Relaxed structures from a DFT study of interstitial Zn in SiGe (F-43m)

They can include metastable forms and reference structures, such as a clean host or a free molecule. Learned potentials proposed many of the starting structures, and made any amorphous part.

A periodic cell (Ge108Si108Zn), relaxed in HSE06:
217
Lattice="-0.0001 0 -16.6403 16.6402 0 0.0001 0 -16.6402 0" pbc="T T T"
Ge 13.915 -13.915 -16.592
Ge 0.007 -11.096 -16.633
Ge 5.539 -11.091 -16.632
Ge 11.093 -11.093 -16.586
Ge 8.271 -8.271 -16.591
Ge 5.536 -5.536 -16.637
Ge 11.09 -5.539 -16.633
Ge 0.01 -0.01 -16.638
Ge 11.096 -0.008 -16.633
Si 1.389 -15.255 -15.253
Si 6.933 -15.254 -15.254
Si 4.157 -6.932 -15.252
Si 15.253 -6.933 -15.253
Si 1.386 -4.16 -15.253
Si 6.932 -4.158 -15.252
Si 4.16 -1.387 -15.253
Si 15.254 -1.389 -15.253
Si 12.481 -15.272 -15.235
Si 4.157 -12.48 -15.249
Si 9.696 -12.49 -15.23
Si 15.272 -12.481 -15.235
Si 1.389 -9.706 -15.249
Si 6.914 -9.706 -15.235
Si 12.49 -9.697 -15.23
Si 9.705 -6.915 -15.235
Si 12.48 -4.157 -15.249
Si 9.706 -1.39 -15.249
Ge 0.01 -13.87 -13.857
Ge 5.546 -13.867 -13.867
Ge 11.096 -13.875 -13.86
Ge 2.773 -11.093 -13.863
Ge 8.312 -11.091 -13.859
Ge 13.875 -11.096 -13.859
Ge 0 -8.319 -13.867
Ge 5.536 -8.317 -13.857
Ge 11.09 -8.312 -13.859
Ge 2.772 -5.546 -13.866
Ge 8.317 -5.536 -13.857
Ge 13.867 -5.546 -13.867
Ge 0 -2.774 -13.866
Ge 5.546 -2.772 -13.866
Ge 11.093 -2.773 -13.863
Ge 2.774 -0.001 -13.866
Ge 8.319 0 -13.867
Ge 13.869 -0.01 -13.857
Si 4.16 -15.254 -12.48
Si 9.706 -15.258 -12.477
Si 15.255 -15.255 -12.478
Si 1.391 -12.481 -12.476
Si 6.928 -12.48 -12.477
Si 12.481 -12.481 -12.479
Si 4.155 -9.706 -12.476
Si 9.706 -9.706 -12.479
Si 15.258 -9.706 -12.477
Si 1.387 -6.933 -12.48
Si 6.932 -6.932 -12.478
Si 12.48 -6.928 -12.477
Si 4.16 -4.16 -12.48
Si 9.706 -4.155 -12.476
Si 15.254 -4.16 -12.48
Si 1.387 -1.387 -12.48
Si 6.933 -1.387 -12.48
Si 12.48 -1.391 -12.476
Ge 2.773 -13.868 -11.094
Ge 8.319 -13.868 -11.095
Ge 13.868 -13.868 -11.093
Ge 0.004 -11.093 -11.094
Ge 5.542 -11.093 -11.094
Ge 11.093 -11.093 -11.094
Ge 2.773 -8.319 -11.094
Ge 8.319 -8.319 -11.092
Ge 13.868 -8.319 -11.095
Ge 0.001 -5.546 -11.095
Ge 5.546 -5.546 -11.093
Ge 11.093 -5.542 -11.094
Ge 2.773 -2.773 -11.094
Ge 8.319 -2.773 -11.094
Ge 13.868 -2.773 -11.094
Ge 0.001 -0.001 -11.093
Ge 5.546 -0.001 -11.095
Ge 11.093 -0.004 -11.094
Si 1.387 -15.254 -9.707
Si 6.932 -15.255 -9.709
Si 12.48 -15.259 -9.71
Si 4.155 -12.481 -9.712
Si 9.706 -12.481 -9.709
Si 15.259 -12.481 -9.71
Si 1.391 -9.706 -9.712
Si 6.928 -9.706 -9.71
Si 12.481 -9.706 -9.709
Si 4.16 -6.933 -9.707
Si 9.706 -6.928 -9.71
Si 15.255 -6.932 -9.709
Si 1.387 -4.16 -9.707
Si 6.933 -4.16 -9.707
Si 12.48 -4.155 -9.712
Si 4.16 -1.387 -9.707
Si 9.706 -1.392 -9.712
Si 15.254 -1.387 -9.707
Ge 0 -13.867 -8.321
Ge 5.536 -13.87 -8.331
Ge 11.091 -13.875 -8.328
Ge 2.773 -11.093 -8.325
Ge 8.312 -11.096 -8.328
Ge 13.875 -11.091 -8.328
Ge 0.01 -8.317 -8.331
Ge 5.546 -8.319 -8.321
Ge 11.096 -8.312 -8.328
Ge 2.774 -5.546 -8.321
Ge 8.319 -5.546 -8.321
Ge 13.87 -5.536 -8.331
Ge 0.001 -2.772 -8.321
Ge 5.546 -2.774 -8.321
Ge 11.093 -2.773 -8.325
Ge 2.772 -0.001 -8.321
Ge 8.317 -0.01 -8.331
Ge 13.867 0 -8.321
Si 9.706 -15.272 -6.952
Si 6.915 -12.481 -6.952
Si 12.49 -12.49 -6.958
Si 9.697 -9.697 -6.957
Si 15.272 -9.706 -6.952
Si 12.481 -6.915 -6.952
Si 4.158 -15.255 -6.935
Si 15.254 -15.254 -6.934
Si 1.39 -12.481 -6.939
Si 4.157 -9.706 -6.939
Si 1.389 -6.932 -6.935
Si 6.933 -6.933 -6.934
Si 4.16 -4.16 -6.934
Si 9.706 -4.157 -6.939
Si 15.255 -4.158 -6.935
Si 1.387 -1.387 -6.934
Si 6.932 -1.389 -6.935
Si 12.48 -1.39 -6.939
Ge 8.271 -13.916 -5.596
Ge 0.008 -11.091 -5.555
Ge 5.539 -11.096 -5.555
Ge 11.093 -11.094 -5.602
Ge 13.916 -8.271 -5.596
Ge 11.096 -5.539 -5.555
Ge 11.091 -0.008 -5.555
Ge 2.772 -13.868 -5.548
Ge 13.867 -13.867 -5.547
Ge 2.775 -8.319 -5.548
Ge 8.32 -8.32 -5.547
Ge 0.01 -5.536 -5.55
Ge 5.546 -5.546 -5.547
Ge 2.773 -2.773 -5.548
Ge 8.319 -2.775 -5.548
Ge 13.868 -2.772 -5.548
Ge 0 0 -5.548
Ge 5.536 -0.01 -5.55
Si 1.39 -15.259 -4.161
Si 6.915 -15.272 -4.161
Si 12.49 -15.277 -4.171
Si 4.158 -12.481 -4.161
Si 9.66 -12.526 -4.207
Si 15.277 -12.49 -4.171
Si 1.388 -9.706 -4.161
Si 6.91 -9.697 -4.17
Si 12.526 -9.661 -4.207
Si 4.157 -6.928 -4.161
Si 9.697 -6.91 -4.17
Si 15.272 -6.915 -4.161
Si 1.391 -4.155 -4.161
Si 6.928 -4.157 -4.161
Si 12.481 -4.158 -4.161
Si 4.155 -1.392 -4.161
Si 9.706 -1.388 -4.161
Si 15.258 -1.39 -4.161
Ge 0.008 -13.875 -2.771
Ge 5.539 -13.875 -2.776
Ge 11.093 -13.921 -2.774
Ge 2.773 -11.093 -2.774
Ge 8.266 -11.093 -2.774
Zn 11.093 -11.093 -2.774
Ge 13.921 -11.093 -2.774
Ge 0.008 -8.312 -2.776
Ge 5.539 -8.312 -2.771
Ge 11.093 -8.266 -2.774
Ge 2.773 -5.542 -2.774
Ge 8.312 -5.539 -2.771
Ge 13.875 -5.539 -2.776
Ge 0.004 -2.773 -2.774
Ge 5.542 -2.773 -2.774
Ge 11.093 -2.773 -2.774
Ge 2.773 -0.004 -2.774
Ge 8.312 -0.008 -2.776
Ge 13.875 -0.008 -2.771
Si 4.157 -15.259 -1.386
Si 9.696 -15.277 -1.377
Si 15.272 -15.272 -1.386
Si 1.388 -12.481 -1.386
Si 6.909 -12.49 -1.377
Si 4.158 -9.706 -1.386
Si 15.277 -9.697 -1.377
Si 1.389 -6.928 -1.387
Si 6.915 -6.915 -1.386
Si 12.49 -6.91 -1.377
Si 4.155 -4.155 -1.386
Si 9.706 -4.158 -1.386
Si 15.258 -4.157 -1.386
Si 1.391 -1.392 -1.386
Si 6.928 -1.39 -1.387
Si 12.481 -1.388 -1.386
Si 12.526 -12.526 -1.341
Si 9.661 -9.661 -1.341
Ge 2.774 -13.868 0.001
Ge 8.32 -13.867 0
Ge 2.772 -8.319 0.001
Ge 13.867 -8.32 0
Ge 0 -5.546 0
Ge 2.773 -2.773 0.001
Ge 8.319 -2.772 0.001
Ge 13.868 -2.774 0.001
Ge 5.546 0 0

A periodic cell (Ge108Si108Zn, charge +1, net moment 1 μB), relaxed in HSE06:
217
Lattice="-0.0001 0 -16.6403 16.6402 0 0.0001 0 -16.6402 0" pbc="T T T"
Ge 2.774 -13.868 -16.639
Ge 8.314 -13.872 -16.634
Ge 13.923 -13.923 -16.584
Ge 0.009 -11.096 -16.635
Ge 5.537 -11.091 -16.635
Ge 11.093 -11.093 -16.587
Ge 8.263 -8.263 -16.584
Ge 13.872 -8.314 -16.635
Ge 5.536 -5.536 -16.636
Ge 11.091 -5.537 -16.635
Ge 2.773 -2.773 -16.639
Ge 0.01 -0.01 -16.636
Ge 11.095 -0.009 -16.635
Si 1.389 -15.255 -15.252
Si 4.157 -6.931 -15.252
Si 1.387 -4.159 -15.252
Si 6.931 -4.157 -15.252
Si 4.159 -1.387 -15.252
Si 15.255 -1.389 -15.252
Si 6.928 -15.259 -15.248
Si 12.475 -15.273 -15.234
Si 4.156 -12.482 -15.249
Si 9.691 -12.495 -15.234
Si 15.273 -12.475 -15.234
Si 1.39 -9.705 -15.249
Si 6.914 -9.711 -15.234
Si 12.495 -9.691 -15.234
Si 9.711 -6.914 -15.234
Si 15.259 -6.928 -15.248
Si 12.482 -4.156 -15.249
Si 9.704 -1.39 -15.249
Ge 0.01 -13.871 -13.857
Ge 5.544 -13.867 -13.865
Ge 11.095 -13.872 -13.858
Ge 2.773 -11.093 -13.864
Ge 8.314 -11.091 -13.858
Ge 13.872 -11.095 -13.858
Ge 0.002 -8.319 -13.865
Ge 5.536 -8.315 -13.857
Ge 11.091 -8.315 -13.858
Ge 2.772 -5.545 -13.866
Ge 8.315 -5.536 -13.857
Ge 13.867 -5.544 -13.865
Ge 0.001 -2.774 -13.866
Ge 5.545 -2.772 -13.866
Ge 11.093 -2.773 -13.864
Ge 2.774 -0.001 -13.866
Ge 8.319 -0.002 -13.865
Ge 13.871 -0.01 -13.857
Si 4.159 -15.255 -12.479
Si 9.704 -15.258 -12.477
Si 15.255 -15.255 -12.477
Si 1.391 -12.48 -12.476
Si 6.928 -12.482 -12.477
Si 12.481 -12.481 -12.477
Si 4.155 -9.706 -12.476
Si 9.705 -9.705 -12.477
Si 15.258 -9.704 -12.477
Si 1.387 -6.932 -12.48
Si 6.931 -6.931 -12.478
Si 12.482 -6.928 -12.477
Si 4.159 -4.159 -12.48
Si 9.706 -4.155 -12.476
Si 15.255 -4.159 -12.479
Si 1.387 -1.387 -12.48
Si 6.932 -1.387 -12.479
Si 12.48 -1.391 -12.476
Ge 2.773 -13.869 -11.094
Ge 8.318 -13.868 -11.094
Ge 13.868 -13.868 -11.093
Ge 0.003 -11.093 -11.094
Ge 5.543 -11.093 -11.094
Ge 11.093 -11.093 -11.094
Ge 2.773 -8.318 -11.094
Ge 8.318 -8.318 -11.093
Ge 13.868 -8.318 -11.094
Ge 0.001 -5.545 -11.095
Ge 5.545 -5.545 -11.093
Ge 11.093 -5.543 -11.094
Ge 2.773 -2.773 -11.094
Ge 8.318 -2.773 -11.094
Ge 13.868 -2.773 -11.094
Ge 0.001 -0.001 -11.093
Ge 5.545 -0.001 -11.095
Ge 11.093 -0.003 -11.094
Si 1.387 -15.255 -9.708
Si 6.931 -15.255 -9.71
Si 12.482 -15.258 -9.71
Si 4.155 -12.48 -9.711
Si 9.706 -12.481 -9.711
Si 15.258 -12.482 -9.711
Si 1.391 -9.706 -9.712
Si 6.928 -9.704 -9.711
Si 12.481 -9.706 -9.711
Si 4.159 -6.932 -9.708
Si 9.704 -6.928 -9.711
Si 15.255 -6.931 -9.71
Si 1.387 -4.159 -9.708
Si 6.931 -4.159 -9.708
Si 12.48 -4.155 -9.711
Si 4.159 -1.387 -9.708
Si 9.706 -1.391 -9.712
Si 15.255 -1.387 -9.708
Ge 0.002 -13.868 -8.323
Ge 5.536 -13.871 -8.331
Ge 11.091 -13.872 -8.33
Ge 2.773 -11.093 -8.324
Ge 8.314 -11.095 -8.33
Ge 13.872 -11.091 -8.33
Ge 0.01 -8.315 -8.331
Ge 5.544 -8.319 -8.323
Ge 11.095 -8.314 -8.33
Ge 2.774 -5.545 -8.322
Ge 8.319 -5.544 -8.323
Ge 13.871 -5.536 -8.331
Ge 0.001 -2.772 -8.322
Ge 5.545 -2.774 -8.322
Ge 11.093 -2.773 -8.324
Ge 2.772 -0.001 -8.322
Ge 8.315 -0.01 -8.331
Ge 13.867 -0.002 -8.323
Si 9.711 -15.273 -6.953
Si 6.914 -12.475 -6.953
Si 12.495 -12.495 -6.954
Si 9.691 -9.691 -6.954
Si 15.273 -9.711 -6.953
Si 12.475 -6.914 -6.953
Si 4.157 -15.255 -6.936
Si 15.259 -15.259 -6.939
Si 1.39 -12.482 -6.938
Si 4.156 -9.704 -6.938
Si 1.389 -6.931 -6.936
Si 6.927 -6.927 -6.939
Si 4.159 -4.159 -6.935
Si 9.704 -4.156 -6.938
Si 15.255 -4.157 -6.936
Si 1.387 -1.387 -6.935
Si 6.931 -1.389 -6.936
Si 12.482 -1.39 -6.938
Ge 8.263 -13.923 -5.604
Ge 13.873 -13.873 -5.553
Ge 0.009 -11.091 -5.552
Ge 5.537 -11.095 -5.552
Ge 11.093 -11.093 -5.601
Ge 8.314 -8.314 -5.553
Ge 13.923 -8.263 -5.604
Ge 0.01 -5.536 -5.552
Ge 11.095 -5.537 -5.552
Ge 5.536 -0.01 -5.552
Ge 11.091 -0.009 -5.552
Ge 2.773 -13.868 -5.549
Ge 2.773 -8.318 -5.549
Ge 5.544 -5.544 -5.548
Ge 2.773 -2.773 -5.549
Ge 8.318 -2.773 -5.549
Ge 13.868 -2.773 -5.549
Ge 0.002 -0.002 -5.548
Si 1.39 -15.258 -4.162
Si 6.914 -15.273 -4.155
Si 12.495 -15.273 -4.176
Si 4.156 -12.481 -4.161
Si 9.651 -12.535 -4.216
Si 15.273 -12.495 -4.176
Si 1.39 -9.706 -4.161
Si 6.913 -9.691 -4.176
Si 12.535 -9.651 -4.216
Si 4.156 -6.928 -4.162
Si 9.691 -6.913 -4.176
Si 15.273 -6.914 -4.155
Si 1.391 -4.155 -4.16
Si 6.928 -4.156 -4.162
Si 12.481 -4.156 -4.161
Si 4.155 -1.391 -4.16
Si 9.705 -1.39 -4.161
Si 15.258 -1.39 -4.162
Ge 0.009 -13.872 -2.771
Ge 5.537 -13.872 -2.776
Ge 11.093 -13.92 -2.774
Ge 2.773 -11.093 -2.774
Ge 8.266 -11.093 -2.774
Zn 11.094 -11.094 -2.773
Ge 13.92 -11.093 -2.774
Ge 0.009 -8.315 -2.776
Ge 5.537 -8.314 -2.771
Ge 11.093 -8.266 -2.774
Ge 2.773 -5.543 -2.774
Ge 8.314 -5.537 -2.771
Ge 13.872 -5.537 -2.776
Ge 0.003 -2.773 -2.774
Ge 5.543 -2.773 -2.774
Ge 11.093 -2.773 -2.774
Ge 2.773 -0.003 -2.773
Ge 8.315 -0.009 -2.776
Ge 13.872 -0.009 -2.771
Si 4.156 -15.258 -1.385
Si 9.691 -15.273 -1.371
Si 15.273 -15.273 -1.392
Si 1.39 -12.481 -1.386
Si 6.913 -12.495 -1.371
Si 4.156 -9.706 -1.386
Si 15.273 -9.691 -1.372
Si 1.39 -6.929 -1.385
Si 6.914 -6.914 -1.392
Si 12.495 -6.913 -1.372
Si 4.155 -4.155 -1.387
Si 9.706 -4.156 -1.386
Si 15.258 -4.156 -1.385
Si 1.391 -1.391 -1.387
Si 6.929 -1.39 -1.385
Si 12.481 -1.39 -1.386
Si 12.536 -12.536 -1.331
Si 9.651 -9.651 -1.332
Ge 2.772 -8.318 0.002
Ge 0.002 -5.544 0.001
Ge 8.318 -2.772 0.002
Ge 13.868 -2.774 0.002
Ge 5.544 -0.002 0.001

A periodic cell (Ge108Si108Zn, charge +2), relaxed in HSE06:
217
Lattice="-0.0001 0 -16.6403 16.6402 0 0.0001 0 -16.6402 0" pbc="T T T"
Ge 2.774 -13.87 -16.638
Ge 8.308 -13.879 -16.629
Ge 13.93 -13.929 -16.578
Ge 0.012 -11.095 -16.638
Ge 5.536 -11.092 -16.638
Ge 11.093 -11.094 -16.587
Ge 2.774 -8.318 -16.638
Ge 8.257 -8.256 -16.578
Ge 13.879 -8.308 -16.629
Ge 5.537 -5.537 -16.634
Ge 11.092 -5.536 -16.638
Ge 2.773 -2.773 -16.638
Ge 8.318 -2.774 -16.638
Ge 13.87 -2.773 -16.638
Ge 0.01 -0.009 -16.634
Ge 11.095 -0.012 -16.638
Si 1.39 -15.256 -15.252
Si 4.157 -6.931 -15.252
Si 1.389 -4.158 -15.252
Si 6.931 -4.157 -15.252
Si 4.158 -1.389 -15.252
Si 15.256 -1.39 -15.252
Si 6.923 -15.265 -15.243
Si 12.469 -15.273 -15.234
Si 4.157 -12.484 -15.25
Si 9.686 -12.502 -15.237
Si 15.274 -12.468 -15.234
Si 1.391 -9.703 -15.25
Si 6.914 -9.719 -15.234
Si 12.502 -9.686 -15.237
Si 9.719 -6.913 -15.234
Si 15.265 -6.923 -15.243
Si 12.484 -4.157 -15.25
Si 9.703 -1.391 -15.25
Ge 0.01 -13.874 -13.858
Ge 5.543 -13.868 -13.863
Ge 11.095 -13.869 -13.856
Ge 2.774 -11.094 -13.865
Ge 8.318 -11.092 -13.856
Ge 13.87 -11.095 -13.856
Ge 0.004 -8.319 -13.863
Ge 5.538 -8.314 -13.858
Ge 11.092 -8.318 -13.856
Ge 2.773 -5.545 -13.865
Ge 8.314 -5.537 -13.858
Ge 13.868 -5.543 -13.863
Ge 0.003 -2.774 -13.865
Ge 5.545 -2.773 -13.865
Ge 11.094 -2.774 -13.865
Ge 2.774 -0.002 -13.865
Ge 8.319 -0.004 -13.863
Ge 13.874 -0.009 -13.858
Si 4.158 -15.256 -12.479
Si 9.703 -15.258 -12.477
Si 15.256 -15.256 -12.477
Si 1.391 -12.48 -12.477
Si 6.929 -12.484 -12.477
Si 12.481 -12.481 -12.475
Si 4.157 -9.707 -12.477
Si 9.706 -9.706 -12.475
Si 15.258 -9.703 -12.477
Si 1.389 -6.931 -12.479
Si 6.931 -6.931 -12.477
Si 12.484 -6.929 -12.477
Si 4.159 -4.159 -12.48
Si 9.707 -4.156 -12.477
Si 15.256 -4.158 -12.479
Si 1.388 -1.388 -12.48
Si 6.931 -1.389 -12.479
Si 12.48 -1.391 -12.477
Ge 2.774 -13.869 -11.094
Ge 8.318 -13.87 -11.094
Ge 13.87 -13.87 -11.094
Ge 0.002 -11.094 -11.094
Ge 5.545 -11.094 -11.094
Ge 11.094 -11.094 -11.094
Ge 2.774 -8.318 -11.094
Ge 8.318 -8.318 -11.094
Ge 13.87 -8.318 -11.094
Ge 0.003 -5.545 -11.095
Ge 5.545 -5.545 -11.093
Ge 11.094 -5.545 -11.094
Ge 2.774 -2.774 -11.094
Ge 8.318 -2.773 -11.094
Ge 13.869 -2.773 -11.094
Ge 0.003 -0.002 -11.093
Ge 5.545 -0.002 -11.095
Ge 11.094 -0.002 -11.094
Si 1.389 -15.256 -9.709
Si 6.931 -15.256 -9.711
Si 12.484 -15.258 -9.711
Si 4.157 -12.48 -9.711
Si 9.706 -12.481 -9.713
Si 15.258 -12.484 -9.711
Si 1.391 -9.707 -9.711
Si 6.929 -9.703 -9.711
Si 12.481 -9.706 -9.713
Si 4.158 -6.931 -9.709
Si 9.703 -6.929 -9.711
Si 15.256 -6.931 -9.71
Si 1.388 -4.159 -9.708
Si 6.931 -4.158 -9.709
Si 12.48 -4.156 -9.711
Si 4.159 -1.388 -9.708
Si 9.707 -1.39 -9.711
Si 15.256 -1.389 -9.709
Ge 0.004 -13.868 -8.325
Ge 5.538 -13.874 -8.33
Ge 11.092 -13.869 -8.332
Ge 2.774 -11.094 -8.323
Ge 8.318 -11.095 -8.332
Ge 13.87 -11.092 -8.332
Ge 0.01 -8.314 -8.33
Ge 5.543 -8.319 -8.325
Ge 11.096 -8.318 -8.332
Ge 2.774 -5.545 -8.323
Ge 8.319 -5.543 -8.325
Ge 13.874 -5.537 -8.33
Ge 0.003 -2.773 -8.323
Ge 5.545 -2.774 -8.323
Ge 11.094 -2.774 -8.322
Ge 2.773 -0.002 -8.323
Ge 8.314 -0.009 -8.33
Ge 13.868 -0.004 -8.325
Si 9.719 -15.274 -6.954
Si 6.914 -12.468 -6.954
Si 12.502 -12.502 -6.951
Si 9.686 -9.686 -6.951
Si 15.274 -9.719 -6.954
Si 12.469 -6.913 -6.954
Si 4.157 -15.256 -6.936
Si 15.265 -15.265 -6.945
Si 1.391 -12.484 -6.938
Si 4.157 -9.703 -6.938
Si 1.39 -6.931 -6.936
Si 6.923 -6.923 -6.945
Si 4.158 -4.158 -6.936
Si 9.703 -4.157 -6.938
Si 15.256 -4.157 -6.936
Si 1.389 -1.389 -6.936
Si 6.931 -1.39 -6.936
Si 12.484 -1.391 -6.938
Ge 8.257 -13.93 -5.61
Ge 13.879 -13.879 -5.559
Ge 11.094 -11.093 -5.601
Ge 8.308 -8.308 -5.56
Ge 13.93 -8.257 -5.61
Ge 0.01 -5.537 -5.554
Ge 5.538 -0.009 -5.554
Ge 2.774 -13.87 -5.55
Ge 0.011 -11.092 -5.55
Ge 5.536 -11.095 -5.55
Ge 2.774 -8.318 -5.55
Ge 5.543 -5.543 -5.549
Ge 11.096 -5.536 -5.55
Ge 2.774 -2.773 -5.55
Ge 8.318 -2.774 -5.55
Ge 13.87 -2.774 -5.55
Ge 0.004 -0.004 -5.549
Ge 11.092 -0.012 -5.55
Si 1.391 -15.258 -4.165
Si 12.502 -15.271 -4.182
Si 4.154 -12.481 -4.161
Si 9.648 -12.541 -4.22
Si 15.271 -12.502 -4.182
Si 1.393 -9.706 -4.161
Si 6.917 -9.686 -4.182
Si 12.541 -9.647 -4.221
Si 4.157 -6.929 -4.164
Si 9.686 -6.917 -4.182
Si 1.391 -4.156 -4.16
Si 6.93 -4.157 -4.165
Si 12.481 -4.154 -4.161
Si 4.157 -1.39 -4.16
Si 9.706 -1.393 -4.161
Si 15.258 -1.391 -4.164
Si 6.914 -15.274 -4.148
Si 15.274 -6.913 -4.149
Ge 0.012 -13.869 -2.772
Ge 5.536 -13.87 -2.775
Ge 11.094 -13.922 -2.774
Ge 2.774 -11.094 -2.774
Ge 8.266 -11.093 -2.774
Zn 11.094 -11.092 -2.774
Ge 13.921 -11.094 -2.774
Ge 0.012 -8.318 -2.776
Ge 5.536 -8.318 -2.772
Ge 11.094 -8.267 -2.774
Ge 2.774 -5.545 -2.774
Ge 8.318 -5.536 -2.772
Ge 13.87 -5.536 -2.776
Ge 0.002 -2.774 -2.774
Ge 5.545 -2.774 -2.774
Ge 11.094 -2.774 -2.774
Ge 2.774 -0.002 -2.774
Ge 8.318 -0.012 -2.775
Ge 13.87 -0.012 -2.772
Si 4.157 -15.258 -1.383
Si 9.686 -15.271 -1.366
Si 15.274 -15.274 -1.399
Si 1.393 -12.481 -1.386
Si 6.917 -12.502 -1.366
Si 4.154 -9.706 -1.386
Si 15.271 -9.686 -1.366
Si 1.391 -6.929 -1.383
Si 6.913 -6.913 -1.399
Si 12.502 -6.917 -1.366
Si 4.156 -4.156 -1.387
Si 9.706 -4.154 -1.386
Si 15.258 -4.157 -1.383
Si 1.391 -1.39 -1.387
Si 6.929 -1.391 -1.383
Si 12.481 -1.393 -1.386
Si 12.54 -12.541 -1.327
Si 9.646 -9.647 -1.327
Ge 0.004 -5.543 0.001
Ge 5.543 -0.004 0.001
